Relaxed structures from a DFT study of interstitial H near the interface of amorphous SiO2 on amorphous InGaZnO4

They can include metastable forms and reference structures, such as a clean host or a free molecule. Learned potentials proposed many of the starting structures, and made any amorphous part.

A periodic cell (Ga20HIn20O150Si35Zn20, charge -1), relaxed in r2SCAN:
246
Lattice="11 0 0 0 11 0 0 0 26.3236" pbc="T T T"
Si 9.346 10.025 0.103
O 7.664 9.949 0.24
O 9.844 0.502 0.336
O 6.825 1.902 0.264
Zn 8.909 2.102 0.408
O 1.611 7.509 0.533
O 4.684 3.674 0.594
Zn 0.531 5.782 0.553
O 2.133 2.541 0.723
Ga 6.319 0.185 0.769
O 2.26 10.497 0.827
In 5.431 5.749 0.93
O 6.95 7.161 0.981
O 9.66 5.939 1.095
O 10.045 9.005 1.186
H 5.629 9.01 1.617
Zn 3.038 3.864 1.976
In 8.747 7.5 2.013
Ga 0.911 8.686 1.967
O 9.093 3.104 2.067
In 1.942 1.011 2.201
O 1.088 4.727 2.201
O 6.53 0.417 2.549
Zn 4.521 9.203 2.647
O 4.32 5.407 2.687
Ga 10.676 3.588 2.816
O 2.615 8.398 2.933
Zn 7.785 2.125 3.059
O 10.892 7.474 3.142
O 0.774 10.276 3.131
O 6.043 2.931 3.26
O 3.646 10.835 3.344
O 0.504 2.04 3.36
O 3.179 2.477 3.419
O 8.157 8.541 3.728
Ga 5.594 4.571 3.838
Zn 3.659 6.952 3.808
O 7.051 5.686 3.928
Zn 0.786 5.888 3.891
Zn 7.399 10.274 3.885
In 5.078 1.232 4.011
Ga 2.279 9.867 4.183
O 8.603 0.812 4.308
O 5.089 8.165 4.377
O 10.346 4.508 4.465
In 10.668 0.627 4.674
Zn 6.816 7.405 4.946
In 9.938 8.193 4.877
O 2.377 6.116 4.963
Ga 2.572 2.218 5.159
In 8.414 4.897 5.345
O 6.163 10.873 5.301
O 1.797 0.552 5.384
O 4.774 4.642 5.493
O 7.256 3.208 5.758
O 2.621 9.014 5.75
O 10.63 9.853 5.806
O 4.272 1.917 5.921
O 8.592 6.921 5.908
Zn 5.02 9.314 5.989
O 0.177 6.995 6.144
O 10.144 1.87 6.341
O 1.864 3.553 6.256
Zn 10.876 3.663 6.312
Ga 3.144 4.979 6.31
In 7.923 1.268 6.351
Ga 1.877 7.524 6.535
Ga 5.638 3.534 6.776
O 6.225 7.951 6.992
O 9.447 4.754 7.307
In 1.981 10.485 7.265
O 2.991 6.385 7.47
Ga 9.969 6.613 7.528
O 8.177 10.527 7.491
Ga 4.503 0.964 7.64
O 4.245 10.143 7.594
O 6.12 1.813 7.665
Zn 10.038 9.851 7.67
O 6.54 4.926 7.785
O 3.981 3.904 7.919
Ga 7.522 8.856 7.907
O 2.752 1.257 8.211
O 1.574 8.622 8.221
O 9.217 8.139 8.311
Zn 10.365 1.674 8.353
Zn 5.684 6.626 8.409
O 0.326 0.009 8.495
O 8.493 2.213 8.483
Ga 2.401 3.021 8.486
Ga 7.967 4.018 8.602
O 0.575 3.249 8.778
O 0.336 6.168 8.814
Ga 6.822 1.446 9.43
In 2.281 6.949 9.419
O 4.353 7.619 9.52
O 6.841 9.085 9.622
O 5.033 0.691 9.747
Ga 10.777 4.669 9.675
In 4.754 9.604 9.74
Zn 4.862 4.112 9.83
O 6.632 3.277 9.966
O 8.943 4.877 9.954
Zn 0.94 9.631 9.987
O 3.153 3.025 10.273
O 6.286 6.102 10.479
O 3.484 5.55 10.601
O 2.843 10.104 10.766
O 7.687 0.68 10.877
In 8.375 9.61 10.899
O 10.329 10.298 10.874
In 3.18 1.11 10.988
O 1.396 7.987 11.114
Ga 7.934 5.826 11.242
O 0.548 4.954 11.34
Ga 4.776 6.722 11.343
O 9.786 2.498 11.433
Zn 2.379 4.253 11.549
O 8.981 7.277 11.676
Ga 10.595 0.876 11.821
In 7.751 2.656 11.808
O 1.293 1.578 11.974
O 4.763 8.485 12.066
O 5.73 2.49 12.389
In 0.146 6.887 12.354
Zn 10.588 3.813 12.622
O 7.628 4.627 12.615
In 2.702 8.921 12.731
O 7.585 9.455 12.827
O 3.62 1.086 13.08
O 4.578 5.702 13.1
O 9.942 0.045 13.413
O 2.195 6.851 13.408
O 2.465 4.152 13.485
Ga 5.77 9.178 13.534
Si 5.123 1.513 13.566
Zn 8.523 7.881 13.554
O 5.947 0.111 13.684
Zn 7.926 0.202 13.674
O 10.244 5.477 13.65
O 10.417 8.376 13.703
O 1.382 10.149 13.777
In 5.966 4.197 13.908
Si 3.124 5.611 13.913
In 1.911 2.005 13.996
O 8.229 2.087 14.019
Si 10.843 9.873 14.148
O 10.872 2.671 14.16
O 6.662 7.737 14.411
O 4.097 9.191 14.524
O 5.106 2.509 14.813
Si 9.476 2.528 14.985
Si 9.773 5.434 15.194
O 8.669 6.627 15.423
O 6.367 5.279 15.55
O 3.429 5.652 15.504
O 9.106 4.008 15.553
Si 7.017 6.71 15.632
O 10.37 10.007 15.709
O 2.099 1.987 15.981
O 0.061 5.68 16.124
Si 4.075 9.664 16.088
O 9.729 1.526 16.226
O 5.396 10.568 16.3
O 2.76 10.489 16.504
O 7.908 10.738 16.506
Si 9.512 10.984 16.663
Si 3.604 5.116 17.026
Si 2.489 0.972 17.139
O 4.385 3.726 17.053
O 6.674 7.388 17.056
O 4.235 8.43 17.107
Si 6.523 0.17 17.265
O 6.33 1.773 17.393
O 2.107 4.969 17.649
Si 0.587 5.516 17.631
Si 4.974 2.517 17.921
Si 5.284 7.484 17.89
O 3.811 1.395 17.994
O 4.484 6.09 17.986
O 1.31 0.875 18.239
O 9.955 10.726 18.188
O 0.541 7.005 18.279
O 10.601 4.538 18.468
O 6.473 10.536 18.756
Si 10.948 0.679 19.049
O 10.122 2.051 19.241
O 5.756 8.07 19.334
O 5.356 3.099 19.389
O 2.58 8.124 19.581
Si 10.356 3.559 19.732
Si 1.137 7.396 19.716
Si 5.879 9.594 19.923
O 4.345 9.952 20.326
O 3.127 4.037 20.425
O 0.273 0.037 20.486
O 0.155 8.411 20.504
Si 4.709 3.847 20.649
O 9.085 4.041 20.624
O 1.333 6.043 20.564
O 0.662 3.531 20.676
O 5.296 5.346 20.861
Si 3.324 8.819 20.851
Si 1.779 4.594 21.094
O 6.726 9.75 21.278
Si 0.61 9.726 21.353
O 4.026 7.631 21.712
O 2.185 9.577 21.71
O 4.956 2.963 21.974
Si 5.026 6.405 22.056
Si 8.796 3.963 22.217
O 6.467 7.012 22.389
O 7.532 3.01 22.522
O 1.935 4.747 22.689
O 8.511 5.438 22.83
O 8.911 8.056 22.754
O 10.849 9.817 22.753
Si 6.772 10.338 22.813
O 6.074 0.798 22.863
Si 6.093 2.4 22.969
O 10.156 3.486 22.952
Si 7.87 6.89 23.142
O 8.358 10.611 23.104
O 4.394 5.562 23.313
Si 9.437 9.453 23.408
Si 2.932 5.118 23.898
O 6.166 9.323 23.888
O 5.692 2.869 24.464
Si 10.566 3.573 24.522
O 2.411 6.438 24.696
O 7.651 6.92 24.749
O 0.714 2.474 24.802
O 2.954 3.787 24.833
O 9.662 9.318 24.995
O 2.903 0.993 25.05
O 10.907 5.061 25.107
O 2.923 9.144 25.103
O 9.142 3.296 25.277
Si 2.216 2.437 25.424
In 8.681 5.359 25.742
Si 2.822 7.634 25.726
In 6.284 8.431 25.721
Si 3.232 10.588 25.857
Si 5.958 3.181 26.028
O 6.837 4.551 26.185
O 4.373 7.28 26.2
O 4.843 10.586 26.184

A periodic cell (Ga20HIn20O150Si35Zn20, charge -1), relaxed in r2SCAN:
246
Lattice="11 0 0 0 11 0 0 0 26.3236" pbc="T T T"
Si 9.383 10.037 0.053
O 7.683 10.066 0.147
O 10.069 0.45 0.182
O 4.737 10.143 0.212
O 5.517 1.815 0.288
O 4.384 4.197 0.329
O 6.832 4.322 0.322
Zn 9.137 1.988 0.598
Zn 0.445 5.77 0.564
O 1.562 7.438 0.557
O 2.18 2.452 0.675
Ga 6.389 0.33 0.806
O 2.089 10.33 0.849
In 5.48 5.885 1.028
O 9.556 6.031 1.023
O 6.713 7.542 1.209
O 10.025 9.058 1.203
H 7.731 1.365 1.376
Zn 3.055 3.927 1.888
Ga 0.975 8.764 1.883
O 9.301 3.298 2.032
In 8.704 7.591 1.955
In 1.966 0.999 2.175
O 1.178 4.78 2.187
O 6.076 10.767 2.526
Zn 4.611 9.41 2.556
O 4.413 5.424 2.766
O 2.756 8.463 2.849
Ga 10.843 3.651 2.886
Zn 7.949 2.32 2.986
O 10.997 7.511 3.094
O 6.128 2.867 3.191
O 0.765 10.27 3.159
O 3.535 10.957 3.322
O 0.58 2.05 3.376
O 3.236 2.582 3.378
O 8.221 8.579 3.725
Ga 5.667 4.516 3.842
Zn 3.764 7.029 3.779
O 7.108 5.67 3.913
Zn 0.901 5.972 3.873
Zn 7.45 10.318 3.857
In 5.092 1.231 3.97
O 8.611 0.889 4.167
O 5.203 8.291 4.241
Ga 2.291 9.856 4.152
O 10.465 4.567 4.506
In 10.681 0.642 4.66
In 10.022 8.206 4.815
Zn 6.883 7.43 4.887
O 2.481 6.191 4.955
Ga 2.586 2.24 5.091
In 8.498 4.932 5.336
O 6.247 10.963 5.298
O 1.784 0.592 5.394
O 4.836 4.633 5.489
O 7.295 3.262 5.716
O 2.683 9.041 5.719
O 10.604 9.883 5.788
O 4.272 1.894 5.864
O 8.663 6.953 5.877
Zn 5.092 9.364 5.933
O 0.245 7.043 6.132
O 1.92 3.58 6.233
In 7.92 1.301 6.289
O 10.121 1.908 6.295
Ga 3.201 5 6.284
Zn 10.934 3.686 6.351
Ga 1.951 7.55 6.525
Ga 5.708 3.597 6.797
O 6.261 7.979 6.924
In 2.021 10.524 7.24
O 9.491 4.795 7.311
O 3.037 6.392 7.469
Ga 10.016 6.664 7.5
O 4.304 10.179 7.545
O 8.191 10.581 7.474
Ga 4.534 1.005 7.58
O 6.145 1.869 7.633
Zn 10.055 9.894 7.653
O 6.6 4.986 7.781
O 4.033 3.92 7.908
Ga 7.55 8.894 7.856
O 2.798 1.278 8.21
O 1.641 8.662 8.202
Zn 10.372 1.694 8.319
O 9.241 8.18 8.286
Zn 5.724 6.676 8.403
O 0.355 0.047 8.463
O 8.516 2.252 8.469
Ga 2.438 3.046 8.454
Ga 8.011 4.058 8.604
O 0.601 3.29 8.716
O 0.368 6.215 8.805
Ga 6.856 1.474 9.404
In 2.317 6.979 9.412
O 4.387 7.654 9.507
Ga 10.812 4.705 9.649
O 6.862 9.096 9.572
O 5.074 0.722 9.72
In 4.779 9.643 9.695
Zn 4.883 4.136 9.828
O 6.657 3.307 9.947
O 8.98 4.904 9.958
Zn 0.978 9.66 9.965
O 3.166 3.057 10.254
O 6.313 6.135 10.476
O 3.515 5.58 10.594
O 2.876 10.131 10.745
O 10.349 10.315 10.831
O 7.719 0.697 10.857
In 8.398 9.61 10.856
In 3.212 1.139 10.964
O 1.423 8.016 11.105
Ga 7.96 5.853 11.238
O 0.576 4.973 11.321
Ga 4.802 6.749 11.344
O 9.809 2.521 11.409
Zn 2.409 4.282 11.543
O 9.007 7.306 11.661
Ga 10.612 0.893 11.783
In 7.771 2.686 11.786
O 1.312 1.588 11.95
O 4.772 8.499 12.078
In 0.17 6.906 12.342
O 5.751 2.508 12.371
Zn 10.616 3.829 12.605
O 7.644 4.652 12.606
In 2.718 8.947 12.729
O 7.584 9.462 12.776
O 3.64 1.112 13.062
O 4.594 5.72 13.1
O 9.956 0.058 13.37
O 2.21 6.869 13.403
O 2.478 4.17 13.477
Zn 8.54 7.915 13.541
Ga 5.779 9.202 13.539
Zn 7.937 0.221 13.574
Si 5.143 1.536 13.552
O 10.256 5.494 13.632
O 5.962 0.128 13.671
O 10.434 8.394 13.687
O 1.393 10.174 13.778
In 5.991 4.221 13.906
Si 3.139 5.628 13.911
In 1.919 2.008 13.978
O 8.239 2.091 13.978
O 10.879 2.678 14.145
Si 10.848 9.896 14.13
O 6.705 7.797 14.44
O 4.103 9.217 14.535
O 5.132 2.532 14.799
Si 9.475 2.532 14.957
Si 9.78 5.433 15.176
O 8.695 6.637 15.43
O 9.088 4.013 15.51
O 6.373 5.326 15.539
O 3.438 5.67 15.504
Si 7.045 6.744 15.646
O 10.341 10.028 15.681
O 2.107 1.992 15.963
O 0.077 5.622 16.109
Si 4.077 9.691 16.1
O 9.706 1.537 16.208
O 5.385 10.618 16.3
O 2.752 10.498 16.532
O 7.895 10.741 16.562
Si 9.498 10.997 16.659
Si 3.625 5.135 17.025
Si 2.48 0.994 17.142
O 4.419 3.752 17.054
O 6.699 7.404 17.082
O 4.265 8.463 17.122
Si 6.506 0.194 17.289
O 6.332 1.799 17.416
Si 0.597 5.467 17.618
O 2.13 4.958 17.65
Si 4.972 2.538 17.935
Si 5.304 7.508 17.907
O 3.801 1.425 17.996
O 4.495 6.117 17.988
O 1.295 0.937 18.242
O 9.976 10.729 18.17
O 0.521 6.956 18.261
O 10.629 4.476 18.46
O 6.398 10.569 18.784
Si 10.944 0.681 19.057
O 10.079 2.028 19.297
O 5.331 3.102 19.414
O 5.758 8.094 19.361
O 2.547 8.052 19.597
Si 1.092 7.344 19.707
Si 10.369 3.539 19.754
Si 5.811 9.625 19.951
O 4.26 9.918 20.337
O 0.284 0 20.473
O 3.132 4.07 20.503
O 0.096 8.373 20.454
O 1.255 5.999 20.575
O 0.686 3.465 20.68
Si 4.713 3.841 20.692
O 9.15 4.108 20.671
O 5.329 5.329 20.901
Si 3.273 8.758 20.87
Si 1.747 4.572 21.132
Si 0.552 9.667 21.331
O 6.622 9.855 21.323
O 4.007 7.589 21.731
O 2.114 9.483 21.732
O 4.965 2.94 22.007
Si 4.986 6.357 22.106
Si 8.812 3.92 22.247
O 7.559 2.927 22.414
O 6.403 6.948 22.545
O 1.837 4.741 22.729
O 10.74 9.731 22.7
O 8.814 7.931 22.891
Si 6.697 10.373 22.881
Si 6.128 2.466 23.023
O 10.14 3.387 22.998
O 8.451 5.322 22.993
O 6.07 0.858 23.094
O 8.293 10.524 23.171
O 4.311 5.481 23.311
Si 7.787 6.768 23.322
Si 9.373 9.357 23.432
Si 2.902 4.938 23.924
O 6.018 9.343 23.897
O 5.896 3.2 24.452
Si 10.521 3.366 24.578
O 2.97 3.466 24.627
O 0.691 2.273 24.808
O 2.402 6.165 24.877
O 7.519 6.751 24.932
O 9.671 9.222 25.003
O 2.93 0.754 25.127
O 2.822 8.974 25.092
O 10.827 4.833 25.23
O 9.076 3.041 25.31
Si 2.214 2.22 25.385
In 6.176 8.53 25.737
In 8.602 5.077 25.83
Si 2.784 7.478 25.769
Si 3.172 10.342 25.944
Si 5.638 3.306 26.063
O 4.338 7.287 26.259

A periodic cell (Ga20HIn20O150Si35Zn20, charge -1), relaxed in r2SCAN:
246
Lattice="11 0 0 0 11 0 0 0 26.3236" pbc="T T T"
Si 9.326 10.027 0.133
O 7.62 9.913 0.168
O 6.744 1.915 0.366
O 9.713 0.509 0.502
Zn 0.634 5.709 0.518
O 1.647 7.452 0.465
Zn 8.86 2.145 0.621
O 4.621 3.721 0.563
Ga 6.33 0.173 0.732
O 2.126 2.499 0.732
O 2.14 10.435 0.795
In 5.314 5.824 0.885
O 9.806 5.778 1.113
O 10.128 8.994 1.13
O 5.783 7.97 1.429
H 6.669 7.911 1.864
Ga 0.976 8.723 1.882
Zn 3.031 3.853 2
In 8.914 7.416 2.03
In 1.926 0.992 2.216
O 9.072 3.209 2.203
O 1.177 4.731 2.233
O 6.149 10.866 2.503
Zn 4.735 9.304 2.645
O 4.329 5.4 2.687
Ga 10.722 3.654 2.839
O 2.671 8.401 2.841
O 10.954 7.5 3.122
O 0.783 10.268 3.146
O 6.046 2.866 3.183
O 0.491 2.054 3.335
O 3.598 10.852 3.276
O 3.2 2.48 3.428
Zn 7.896 2.485 3.51
Ga 5.604 4.534 3.796
Zn 3.712 6.997 3.761
O 8.217 8.587 3.821
Zn 0.847 5.931 3.902
Zn 7.461 10.313 3.891
In 5.073 1.192 3.983
O 7.043 5.655 4.01
Ga 2.315 9.809 4.124
O 8.619 0.843 4.277
O 5.153 8.226 4.314
O 10.396 4.554 4.499
In 10.705 0.629 4.669
Zn 6.885 7.439 4.923
In 10.006 8.227 4.884
O 2.454 6.155 4.957
Ga 2.615 2.231 5.172
O 6.202 10.916 5.302
O 1.824 0.582 5.374
In 8.441 4.948 5.42
O 4.788 4.575 5.455
O 7.332 3.148 5.613
O 2.682 9.026 5.714
O 10.702 9.88 5.848
O 4.316 1.908 5.917
O 8.668 6.954 5.971
Zn 5.069 9.329 5.972
O 0.246 7.013 6.139
O 10.167 1.871 6.332
O 1.909 3.57 6.275
Zn 10.912 3.664 6.299
Ga 3.195 4.992 6.296
In 7.957 1.227 6.373
Ga 1.952 7.536 6.521
Ga 5.671 3.492 6.726
O 6.248 7.932 6.963
In 1.993 10.5 7.224
O 9.503 4.747 7.329
O 3.074 6.398 7.462
Ga 10.021 6.636 7.52
O 8.199 10.495 7.501
Ga 4.54 0.96 7.643
O 6.168 1.818 7.639
O 4.28 10.141 7.575
O 6.619 4.895 7.679
Zn 10.068 9.85 7.697
O 4.039 3.908 7.916
Ga 7.557 8.81 7.899
O 2.785 1.262 8.199
O 1.627 8.633 8.196
Zn 10.41 1.682 8.343
Zn 5.668 6.591 8.348
O 9.259 8.141 8.358
O 0.366 0.018 8.502
O 8.527 2.2 8.473
Ga 2.439 3.033 8.459
Ga 7.999 4.008 8.6
O 0.611 3.251 8.778
O 0.381 6.17 8.8
Ga 6.858 1.438 9.423
In 2.305 6.961 9.406
O 4.38 7.615 9.506
O 6.854 9.064 9.605
O 5.066 0.695 9.71
Ga 10.797 4.674 9.653
In 4.776 9.601 9.712
Zn 4.883 4.108 9.833
O 6.661 3.275 9.94
O 8.961 4.882 9.946
Zn 0.97 9.644 9.971
O 3.176 3.03 10.26
O 6.276 6.056 10.44
O 3.48 5.558 10.59
O 2.872 10.105 10.751
O 7.707 0.671 10.883
In 8.396 9.576 10.876
O 10.339 10.291 10.852
In 3.184 1.113 10.959
O 1.402 8 11.1
Ga 7.931 5.827 11.217
O 0.55 4.963 11.327
Ga 4.782 6.723 11.317
O 9.79 2.507 11.412
Zn 2.38 4.254 11.527
O 8.97 7.283 11.658
Ga 10.59 0.877 11.786
In 7.756 2.668 11.797
O 1.291 1.574 11.945
O 4.762 8.473 12.061
In 0.147 6.894 12.336
O 5.728 2.496 12.361
Zn 10.594 3.821 12.604
O 7.621 4.64 12.6
In 2.699 8.925 12.719
O 7.575 9.443 12.798
O 3.617 1.096 13.055
O 4.569 5.702 13.088
O 9.938 0.053 13.382
O 2.185 6.853 13.397
Si 5.12 1.52 13.54
O 2.453 4.151 13.463
Zn 8.512 7.881 13.544
Ga 5.759 9.185 13.522
O 5.941 0.114 13.649
Zn 7.919 0.206 13.59
O 10.234 5.487 13.633
O 10.407 8.382 13.682
O 1.373 10.154 13.769
In 5.958 4.204 13.89
Si 3.112 5.609 13.895
In 1.901 2.001 13.967
O 8.219 2.085 13.984
O 10.863 2.675 14.143
Si 10.83 9.881 14.126
O 6.647 7.755 14.413
O 4.072 9.213 14.512
O 5.11 2.513 14.79
Si 9.46 2.529 14.954
Si 9.751 5.434 15.172
O 8.651 6.63 15.407
O 9.076 4.009 15.516
O 6.348 5.288 15.534
O 3.404 5.642 15.49
Si 6.998 6.717 15.623
O 10.339 10.016 15.684
O 2.117 2.007 15.949
O 0.031 5.662 16.117
Si 4.043 9.693 16.075
O 9.702 1.535 16.203
O 5.355 10.615 16.263
O 2.727 10.507 16.523
O 7.878 10.747 16.494
Si 9.482 10.994 16.638
Si 3.575 5.112 17.013
Si 2.461 1.006 17.132
O 4.384 3.738 17.061
O 6.651 7.382 17.053
O 4.226 8.462 17.095
Si 6.49 0.188 17.235
O 6.307 1.789 17.394
O 2.077 4.935 17.633
Si 0.559 5.489 17.62
Si 4.955 2.527 17.933
Si 5.255 7.491 17.873
O 3.777 1.418 18.008
O 4.435 6.109 17.969
O 1.248 0.969 18.205
O 9.93 10.747 18.164
O 0.539 6.978 18.269
O 10.561 4.527 18.467
O 6.41 10.536 18.715
Si 10.902 0.714 19.032
O 10.025 2.056 19.282
O 5.723 8.068 19.324
O 5.352 3.098 19.407
O 2.574 8.07 19.605
Si 10.313 3.567 19.747
Si 1.117 7.364 19.713
Si 5.835 9.599 19.89
O 4.307 9.94 20.33
O 0.274 0.032 20.442
O 3.123 4.065 20.381
O 0.129 8.397 20.466
O 0.658 3.475 20.627
O 1.276 6.013 20.579
Si 4.697 3.867 20.651
O 9.115 4.14 20.699
O 5.295 5.364 20.869
Si 3.303 8.797 20.865
Si 1.753 4.553 21.055
O 6.716 9.79 21.221
Si 0.576 9.715 21.311
O 4.032 7.639 21.745
O 2.143 9.551 21.703
O 4.91 3.009 22.004
Si 4.995 6.385 22.092
Si 8.794 3.99 22.285
O 7.489 3.072 22.493
O 6.434 6.942 22.527
O 1.885 4.62 22.652
O 10.781 9.805 22.688
Si 6.731 10.387 22.747
O 6.06 0.857 22.832
O 8.844 8.037 22.895
Si 6.071 2.454 22.978
O 10.111 3.393 22.999
O 8.518 5.42 23.051
O 8.307 10.613 23.092
O 4.313 5.51 23.294
Si 7.82 6.872 23.315
Si 9.402 9.479 23.42
O 6.033 9.391 23.778
Si 2.848 5.059 23.857
O 5.749 2.909 24.501
O 2.257 6.416 24.544
Si 10.553 3.443 24.566
O 0.707 2.334 24.811
O 2.896 3.753 24.829
O 7.557 6.945 24.935
O 2.859 9.122 25.029
O 9.708 9.447 24.99
O 2.972 0.955 25.101
O 10.948 4.927 25.105
Si 2.208 2.383 25.439
O 9.138 3.196 25.362
Si 2.751 7.577 25.572
In 6.087 8.526 25.597
In 8.742 5.283 25.794
O 4.321 7.163 25.881
Si 3.169 10.509 25.869
Si 5.936 3.222 26.083
O 6.833 4.597 26.306
O 4.782 10.374 26.305

A periodic cell (Ga20HIn20O150Si35Zn20, charge +1), relaxed in HSE06:
246
Lattice="11 0 0 0 11 0 0 0 26.3236" pbc="T T T"
O 7.604 9.949 0.159
Si 9.282 10.118 0.158
O 6.686 1.894 0.391
O 4.635 3.782 0.528
O 1.555 7.495 0.517
Zn 8.775 2.249 0.582
Zn 0.43 5.796 0.572
Ga 6.258 0.149 0.686
O 9.597 0.562 0.745
O 2.187 2.496 0.709
O 2.183 10.457 0.821
In 5.379 5.8 0.875
O 9.52 6.055 0.937
O 6.58 7.482 1.111
O 9.981 9.027 1.158
In 8.562 7.579 1.796
Ga 0.955 8.7 1.915
Zn 3.008 3.871 1.961
In 1.996 1.007 2.201
O 9.077 3.287 2.189
O 1.073 4.731 2.171
O 6.029 10.722 2.441
H 9.257 0.653 2.45
O 4.325 5.405 2.659
O 2.778 8.453 2.845
Zn 4.642 9.348 2.754
Ga 10.731 3.595 2.859
O 6.018 2.855 3.118
O 0.028 7.48 3.09
O 0.807 10.229 3.124
O 0.526 2.011 3.318
O 8.886 0.718 3.368
O 3.178 2.51 3.429
O 3.576 10.922 3.424
Zn 7.874 2.543 3.487
O 8.143 8.495 3.592
Zn 3.656 6.946 3.74
Zn 7.524 10.29 3.691
Ga 5.559 4.499 3.772
O 7.009 5.608 3.915
Zn 0.82 5.883 3.885
In 5.127 1.214 4
Ga 2.293 9.824 4.169
O 5.123 8.198 4.37
O 10.393 4.512 4.497
In 10.703 0.588 4.61
In 9.929 8.137 4.724
Zn 6.854 7.391 4.832
O 2.415 6.104 4.95
O 6.683 0.287 5.084
Ga 2.592 2.14 5.155
O 1.737 0.496 5.415
O 4.75 4.504 5.435
In 8.428 4.941 5.353
O 7.374 3.138 5.497
O 2.616 8.95 5.734
O 10.263 9.883 5.66
O 8.571 6.949 5.804
O 4.273 1.766 5.889
O 0.148 7.041 6.094
O 10.014 1.82 6.187
O 1.873 3.493 6.238
Zn 4.74 8.872 6.176
Zn 10.865 3.617 6.308
Ga 3.145 4.938 6.287
In 7.921 1.278 6.476
Ga 1.839 7.475 6.554
Ga 5.631 3.515 6.753
O 6.216 7.881 7.055
O 9.455 4.771 7.265
In 2.009 10.462 7.296
O 2.999 6.361 7.442
Ga 9.983 6.617 7.499
O 6.114 1.865 7.62
Zn 9.961 9.834 7.582
O 4.258 10.103 7.567
O 8.085 10.55 7.643
Ga 4.52 0.923 7.662
O 6.604 4.872 7.657
O 3.982 3.871 7.882
Ga 7.48 8.846 7.973
O 2.755 1.23 8.177
O 9.189 8.115 8.243
O 1.577 8.602 8.192
Zn 10.36 1.642 8.357
O 8.505 2.23 8.444
Ga 2.39 2.99 8.439
O 0.279 10.966 8.394
Zn 5.736 6.571 8.483
Ga 7.961 4.02 8.616
O 0.549 3.237 8.698
O 0.372 6.146 8.745
Ga 6.802 1.453 9.423
In 2.295 6.94 9.418
O 4.337 7.617 9.521
Ga 10.782 4.674 9.634
O 5.036 0.671 9.654
O 6.836 9.048 9.699
In 4.762 9.583 9.823
O 6.627 3.281 9.926
Zn 4.82 4.036 9.861
O 8.95 4.907 9.908
Zn 0.893 9.606 9.997
O 3.102 2.989 10.234
O 6.29 6.1 10.445
O 3.501 5.519 10.569
O 7.661 0.705 10.85
O 2.838 10.111 10.75
O 10.303 10.355 10.839
In 3.117 1.105 11.014
In 8.35 9.681 10.957
O 1.384 7.972 11.09
Ga 7.941 5.825 11.229
O 0.531 4.957 11.298
Ga 4.772 6.704 11.339
O 9.761 2.496 11.424
Zn 2.357 4.255 11.523
O 8.977 7.264 11.685
In 7.74 2.623 11.842
Ga 10.578 0.891 11.865
O 1.272 1.594 11.992
O 4.749 8.485 12.053
O 5.709 2.492 12.334
In 0.131 6.893 12.354
Zn 10.564 3.827 12.603
O 7.607 4.611 12.572
In 2.692 8.902 12.756
O 7.584 9.476 12.869
O 3.602 1.13 13.066
O 4.574 5.701 13.071
O 9.923 0.028 13.417
O 2.2 6.848 13.377
Si 5.116 1.534 13.53
O 2.462 4.163 13.452
Ga 5.755 9.186 13.54
O 5.923 0.127 13.646
O 10.254 5.482 13.646
Zn 8.515 7.878 13.561
O 10.414 8.375 13.698
O 1.367 10.132 13.752
Zn 7.901 0.18 13.851
In 5.972 4.216 13.899
Si 3.124 5.611 13.895
In 1.911 2.058 14.008
O 8.232 2.087 14.017
O 10.862 2.677 14.133
Si 10.837 9.867 14.152
O 6.634 7.737 14.401
O 4.08 9.213 14.514
O 5.127 2.535 14.766
Si 9.479 2.545 14.976
Si 9.769 5.449 15.188
O 8.655 6.637 15.385
O 9.105 4.022 15.533
O 6.37 5.287 15.53
O 3.429 5.637 15.477
Si 7.006 6.718 15.62
O 10.363 10.017 15.71
O 2.113 2.001 15.973
O 0.035 5.706 16.134
Si 4.063 9.69 16.082
O 9.744 1.545 16.209
O 5.387 10.598 16.262
O 7.897 10.796 16.429
O 2.754 10.511 16.513
Si 9.508 0.011 16.651
Si 3.593 5.121 17.01
O 6.671 7.39 17.043
Si 2.471 0.994 17.146
O 4.38 3.736 17.061
O 4.246 8.457 17.089
Si 6.512 0.195 17.23
O 6.303 1.788 17.395
O 2.093 4.977 17.62
Si 0.579 5.535 17.632
Si 4.954 2.53 17.939
Si 5.279 7.494 17.868
O 3.784 1.417 18.014
O 4.466 6.111 17.953
O 1.26 0.919 18.211
O 9.907 10.775 18.184
O 0.561 7.02 18.28
O 10.595 4.566 18.482
O 6.486 10.525 18.699
Si 10.912 0.721 19.044
O 10.08 2.089 19.276
O 5.753 8.077 19.311
O 5.351 3.106 19.406
O 2.603 8.116 19.599
Si 10.344 3.598 19.749
Si 1.154 7.401 19.718
Si 5.882 9.605 19.874
O 4.358 9.967 20.303
O 3.123 4.032 20.422
O 0.265 0.05 20.46
O 0.173 8.418 20.5
O 1.338 6.046 20.564
O 0.655 3.534 20.677
Si 4.702 3.867 20.654
O 9.118 4.144 20.684
Si 3.342 8.843 20.848
O 5.267 5.374 20.866
Si 1.775 4.593 21.077
O 6.744 9.785 21.218
Si 0.622 9.746 21.323
O 4.066 7.684 21.738
O 2.196 9.611 21.688
O 4.959 3.024 22.007
Si 5.022 6.425 22.064
Si 8.825 4.001 22.264
O 6.494 6.97 22.42
O 7.534 3.084 22.528
O 1.923 4.731 22.673
O 10.856 9.833 22.721
Si 6.775 10.388 22.735
O 6.092 0.851 22.83
Si 6.111 2.446 22.967
O 10.154 3.439 22.991
O 8.564 5.447 23.026
O 8.918 8.087 22.954
O 8.353 10.652 23.043
Si 7.859 6.916 23.236
O 4.366 5.595 23.327
Si 9.459 9.556 23.426
O 6.134 9.386 23.804
Si 2.916 5.074 23.877
O 5.771 2.883 24.496
Si 10.565 3.441 24.557
O 2.337 6.348 24.716
O 0.722 2.353 24.833
O 2.951 3.708 24.768
O 7.547 6.921 24.839
O 9.751 9.67 25.008
O 2.969 0.929 25.084
O 2.801 9.095 25.057
O 10.88 4.924 25.167
O 9.126 3.159 25.292
Si 2.244 2.376 25.41
In 8.693 5.263 25.584
In 6.137 8.462 25.587
Si 2.733 7.585 25.683
Si 3.16 10.488 25.851
Si 5.934 3.218 26.062
O 4.287 7.286 26.147
O 6.882 4.539 26.304
O 4.769 10.313 26.269
